Relaxed crystal structures

LuMnGe (P4/nmm), relaxed in r2SCAN:
{"group": "P4/nmm", "origin": 2, "cell": {"a": 3.993, "c": 7.074}, "sites": [["Lu", "2c", 0.25, 0.25, 0.3472], ["Mn", "2a", 0.75, 0.25, 0], ["Ge", "2c", 0.25, 0.25, 0.7631]]}

AcMnGe (P4/nmm), relaxed in r2SCAN:
{"group": "P4/nmm", "origin": 2, "cell": {"a": 4.354, "c": 7.966}, "sites": [["Ac", "2c", 0.25, 0.25, 0.3286], ["Mn", "2a", 0.75, 0.25, 0], ["Ge", "2c", 0.25, 0.25, 0.8146]]}

MnIrGe (P4/nmm), relaxed in r2SCAN:
{"group": "P4/nmm", "origin": 2, "cell": {"a": 4.007, "c": 6.008}, "sites": [["Mn", "2c", 0.25, 0.25, 0.317], ["Ir", "2a", 0.75, 0.25, 0], ["Ge", "2c", 0.25, 0.25, 0.7447]]}

AcMnGe (Pnma), relaxed in r2SCAN:
{"group": "Pnma", "cell": {"a": 7.553, "b": 4.365, "c": 9.295}, "sites": [["Ac", "4c", 0.0169, 0.25, 0.6819], ["Mn", "4c", 0.1254, 0.25, 0.037], ["Ge", "4c", 0.2884, 0.25, 0.4045]]}

AcMnGe (I41md), relaxed in r2SCAN:
{"group": "I4_1md", "cell": {"a": 4.503, "c": 15.376}, "sites": [["Ac", "4a", 0, 0, 0], ["Mn", "4a", 0, 0, 0.5835], ["Ge", "4a", 0, 0, 0.4158]]}

AcMnGe (P63/mmc), relaxed in r2SCAN:
{"group": "P6_3/mmc", "cell": {"a": 4.432, "c": 9.164}, "sites": [["Ac", "2a", 0, 0, 0], ["Mn", "2c", "1/3", "2/3", 0.25], ["Ge", "2d", "1/3", "2/3", 0.75]]}
